Relaxed structures: Cd2Hg2ZnSe5

A uniaxial stress strained Cd2Hg2ZnSe5 along [001]. Positive strain is tensile. Indices refer to the conventional cell of the ordered crystal (I-4m2). The atoms and the rest of the lattice relaxed, so that the only stress is the imposed one.

Cd2Hg2ZnSe5 (I-4m2), relaxed in PBEsol (VASP):
{"group": "I-4m2", "cell": {"a": 4.252, "c": 30.21}, "sites": [["Cd", "4e", 0, 0, 0.406], ["Hg", "4e", 0, 0, 0.1977], ["Se", "2c", 0, 0.5, 0.25], ["Se", "4f", 0, 0.5, 0.0424], ["Se", "4f", 0, 0.5, 0.6452], ["Zn", "2a", 0, 0, 0]]}

Cd2Hg2ZnSe5 (I-4m2), relaxed in N12 (VASP):
{"group": "I-4m2", "cell": {"a": 4.267, "c": 30.357}, "sites": [["Cd", "4e", 0, 0, 0.4061], ["Hg", "4e", 0, 0, 0.1975], ["Se", "2c", 0, 0.5, 0.25], ["Se", "4f", 0, 0.5, 0.0425], ["Se", "4f", 0, 0.5, 0.6449], ["Zn", "2a", 0, 0, 0]]}

Cd2Hg2ZnSe5 (I-4m2), -2% uniaxial strain along [001], relaxed in HSE06 (VASP):
{"group": "I-4m2", "cell": {"a": 4.316, "c": 29.931}, "sites": [["Cd", "4e", 0, 0, 0.4056], ["Hg", "4e", 0, 0, 0.1979], ["Se", "2c", 0, 0.5, 0.25], ["Se", "4f", 0, 0.5, 0.0428], ["Se", "4f", 0, 0.5, 0.6458], ["Zn", "2a", 0, 0, 0]]}

Cd2Hg2ZnSe5 (I-4m2), -2% uniaxial strain along [001], relaxed in PBEsol (VASP):
{"group": "I-4m2", "cell": {"a": 4.289, "c": 29.606}, "sites": [["Cd", "4e", 0, 0, 0.4061], ["Hg", "4e", 0, 0, 0.1976], ["Se", "2c", 0, 0.5, 0.25], ["Se", "4f", 0, 0.5, 0.0423], ["Se", "4f", 0, 0.5, 0.6451], ["Zn", "2a", 0, 0, 0]]}

Cd2Hg2ZnSe5 (I-4m2), -2% uniaxial strain along [001], relaxed in r2SCAN (VASP):
{"group": "I-4m2", "cell": {"a": 4.312, "c": 29.907}, "sites": [["Cd", "4e", 0, 0, 0.4062], ["Hg", "4e", 0, 0, 0.1976], ["Se", "2c", 0, 0.5, 0.25], ["Se", "4f", 0, 0.5, 0.0422], ["Se", "4f", 0, 0.5, 0.645], ["Zn", "2a", 0, 0, 0]]}

Cd2Hg2ZnSe5 (I-4m2), -2% uniaxial strain along [001], relaxed in N12 (VASP):
{"group": "I-4m2", "cell": {"a": 4.302, "c": 29.748}, "sites": [["Cd", "4e", 0, 0, 0.4063], ["Hg", "4e", 0, 0, 0.1975], ["Se", "2c", 0, 0.5, 0.25], ["Se", "4f", 0, 0.5, 0.0423], ["Se", "4f", 0, 0.5, 0.6448], ["Zn", "2a", 0, 0, 0]]}

Cd2Hg2ZnSe5 (I-4m2), -1% uniaxial strain along [001], relaxed in HSE06 (VASP):
{"group": "I-4m2", "cell": {"a": 4.298, "c": 30.236}, "sites": [["Cd", "4e", 0, 0, 0.4056], ["Hg", "4e", 0, 0, 0.1979], ["Se", "2c", 0, 0.5, 0.25], ["Se", "4f", 0, 0.5, 0.0428], ["Se", "4f", 0, 0.5, 0.6458], ["Zn", "2a", 0, 0, 0]]}

Cd2Hg2ZnSe5 (I-4m2), -1% uniaxial strain along [001], relaxed in PBEsol (VASP):
{"group": "I-4m2", "cell": {"a": 4.27, "c": 29.908}, "sites": [["Cd", "4e", 0, 0, 0.4061], ["Hg", "4e", 0, 0, 0.1976], ["Se", "2c", 0, 0.5, 0.25], ["Se", "4f", 0, 0.5, 0.0424], ["Se", "4f", 0, 0.5, 0.6452], ["Zn", "2a", 0, 0, 0]]}

Cd2Hg2ZnSe5 (I-4m2), -1% uniaxial strain along [001], relaxed in r2SCAN (VASP):
{"group": "I-4m2", "cell": {"a": 4.294, "c": 30.212}, "sites": [["Cd", "4e", 0, 0, 0.4062], ["Hg", "4e", 0, 0, 0.1976], ["Se", "2c", 0, 0.5, 0.25], ["Se", "4f", 0, 0.5, 0.0422], ["Se", "4f", 0, 0.5, 0.645], ["Zn", "2a", 0, 0, 0]]}

Cd2Hg2ZnSe5 (I-4m2), -1% uniaxial strain along [001], relaxed in N12 (VASP):
{"group": "I-4m2", "cell": {"a": 4.285, "c": 30.051}, "sites": [["Cd", "4e", 0, 0, 0.4062], ["Hg", "4e", 0, 0, 0.1975], ["Se", "2c", 0, 0.5, 0.25], ["Se", "4f", 0, 0.5, 0.0424], ["Se", "4f", 0, 0.5, 0.6449], ["Zn", "2a", 0, 0, 0]]}

Cd2Hg2ZnSe5 (I-4m2), +1% uniaxial strain along [001], relaxed in HSE06 (VASP):
{"group": "I-4m2", "cell": {"a": 4.262, "c": 30.847}, "sites": [["Cd", "4e", 0, 0, 0.4055], ["Hg", "4e", 0, 0, 0.198], ["Se", "2c", 0, 0.5, 0.25], ["Se", "4f", 0, 0.5, 0.043], ["Se", "4f", 0, 0.5, 0.6459], ["Zn", "2a", 0, 0, 0]]}

Cd2Hg2ZnSe5 (I-4m2), +1% uniaxial strain along [001], relaxed in PBEsol (VASP):
{"group": "I-4m2", "cell": {"a": 4.235, "c": 30.512}, "sites": [["Cd", "4e", 0, 0, 0.406], ["Hg", "4e", 0, 0, 0.1977], ["Se", "2c", 0, 0.5, 0.25], ["Se", "4f", 0, 0.5, 0.0425], ["Se", "4f", 0, 0.5, 0.6453], ["Zn", "2a", 0, 0, 0]]}

Cd2Hg2ZnSe5 (I-4m2), +1% uniaxial strain along [001], relaxed in r2SCAN (VASP):
{"group": "I-4m2", "cell": {"a": 4.257, "c": 30.823}, "sites": [["Cd", "4e", 0, 0, 0.4061], ["Hg", "4e", 0, 0, 0.1977], ["Se", "2c", 0, 0.5, 0.25], ["Se", "4f", 0, 0.5, 0.0423], ["Se", "4f", 0, 0.5, 0.6451], ["Zn", "2a", 0, 0, 0]]}

Cd2Hg2ZnSe5 (I-4m2), +1% uniaxial strain along [001], relaxed in N12 (VASP):
{"group": "I-4m2", "cell": {"a": 4.25, "c": 30.659}, "sites": [["Cd", "4e", 0, 0, 0.4062], ["Hg", "4e", 0, 0, 0.1975], ["Se", "2c", 0, 0.5, 0.25], ["Se", "4f", 0, 0.5, 0.0425], ["Se", "4f", 0, 0.5, 0.6449], ["Zn", "2a", 0, 0, 0]]}

Cd2Hg2ZnSe5 (I-4m2), +2% uniaxial strain along [001], relaxed in HSE06 (VASP):
{"group": "I-4m2", "cell": {"a": 4.245, "c": 31.153}, "sites": [["Cd", "4e", 0, 0, 0.4054], ["Hg", "4e", 0, 0, 0.198], ["Se", "2c", 0, 0.5, 0.25], ["Se", "4f", 0, 0.5, 0.043], ["Se", "4f", 0, 0.5, 0.6459], ["Zn", "2a", 0, 0, 0]]}

Cd2Hg2ZnSe5 (I-4m2), +2% uniaxial strain along [001], relaxed in PBEsol (VASP):
{"group": "I-4m2", "cell": {"a": 4.217, "c": 30.814}, "sites": [["Cd", "4e", 0, 0, 0.4059], ["Hg", "4e", 0, 0, 0.1977], ["Se", "2c", 0, 0.5, 0.25], ["Se", "4f", 0, 0.5, 0.0426], ["Se", "4f", 0, 0.5, 0.6453], ["Zn", "2a", 0, 0, 0]]}

Cd2Hg2ZnSe5 (I-4m2), +2% uniaxial strain along [001], relaxed in r2SCAN (VASP):
{"group": "I-4m2", "cell": {"a": 4.24, "c": 31.128}, "sites": [["Cd", "4e", 0, 0, 0.406], ["Hg", "4e", 0, 0, 0.1977], ["Se", "2c", 0, 0.5, 0.25], ["Se", "4f", 0, 0.5, 0.0424], ["Se", "4f", 0, 0.5, 0.6452], ["Zn", "2a", 0, 0, 0]]}

Cd2Hg2ZnSe5 (I-4m2), +2% uniaxial strain along [001], relaxed in N12 (VASP):
{"group": "I-4m2", "cell": {"a": 4.233, "c": 30.962}, "sites": [["Cd", "4e", 0, 0, 0.4061], ["Hg", "4e", 0, 0, 0.1975], ["Se", "2c", 0, 0.5, 0.25], ["Se", "4f", 0, 0.5, 0.0425], ["Se", "4f", 0, 0.5, 0.6449], ["Zn", "2a", 0, 0, 0]]}

Cd2Hg2ZnSe5 (I-4m2), +2% uniaxial strain along [001], other dimensions held, relaxed in HSE06 (VASP):
{"group": "I-4m2", "cell": {"a": 4.28, "c": 31.153}, "sites": [["Cd", "4e", 0, 0, 0.4054], ["Hg", "4e", 0, 0, 0.198], ["Se", "2c", 0, 0.5, 0.25], ["Se", "4f", 0, 0.5, 0.0431], ["Se", "4f", 0, 0.5, 0.646], ["Zn", "2a", 0, 0, 0]]}

Cd2Hg2ZnSe5 (I-4m2), +2% uniaxial strain along [001], other dimensions held, relaxed in PBEsol (VASP):
{"group": "I-4m2", "cell": {"a": 4.252, "c": 30.814}, "sites": [["Cd", "4e", 0, 0, 0.4059], ["Hg", "4e", 0, 0, 0.1977], ["Se", "2c", 0, 0.5, 0.25], ["Se", "4f", 0, 0.5, 0.0426], ["Se", "4f", 0, 0.5, 0.6453], ["Zn", "2a", 0, 0, 0]]}

Cd2Hg2ZnSe5 (I-4m2), +2% uniaxial strain along [001], other dimensions held, relaxed in r2SCAN (VASP):
{"group": "I-4m2", "cell": {"a": 4.275, "c": 31.128}, "sites": [["Cd", "4e", 0, 0, 0.406], ["Hg", "4e", 0, 0, 0.1977], ["Se", "2c", 0, 0.5, 0.25], ["Se", "4f", 0, 0.5, 0.0424], ["Se", "4f", 0, 0.5, 0.6452], ["Zn", "2a", 0, 0, 0]]}

Cd2Hg2ZnSe5 (I-4m2), +2% uniaxial strain along [001], other dimensions held, relaxed in N12 (VASP):
{"group": "I-4m2", "cell": {"a": 4.267, "c": 30.962}, "sites": [["Cd", "4e", 0, 0, 0.4061], ["Hg", "4e", 0, 0, 0.1975], ["Se", "2c", 0, 0.5, 0.25], ["Se", "4f", 0, 0.5, 0.0426], ["Se", "4f", 0, 0.5, 0.6449], ["Zn", "2a", 0, 0, 0]]}
